Relaxed crystal structures

NbSe2Br2 (P-1), relaxed in r2SCAN+rVV10:
{"group": "P-1", "cell": {"a": 6.684, "b": 6.734, "c": 7.418, "alpha": 67.68, "beta": 67.97, "gamma": 60.3}, "sites": [["Nb", "2i", 0.1241, 0.2495, 0.0005], ["Se", "2i", 0.079, 0.5919, 0.6727], ["Se", "2i", 0.2573, 0.4612, 0.1351], ["Br", "2i", 0.1708, 0.9787, 0.7713], ["Br", "2i", 0.4175, 0.8503, 0.2292]]}

La2OSe2 (P21/c), relaxed in r2SCAN+rVV10:
{"group": "P2_1/c", "cell": {"a": 8.966, "b": 7.453, "c": 7.425, "beta": 99.67}, "sites": [["La", "4e", 0.0763, 0.1435, 0.3225], ["La", "4e", 0.3572, 0.5532, 0.245], ["O", "4e", 0.1144, 0.0846, 0.6486], ["Se", "4e", 0.1772, 0.6347, 0.5609], ["Se", "4e", 0.421, 0.2239, 0.4722]]}
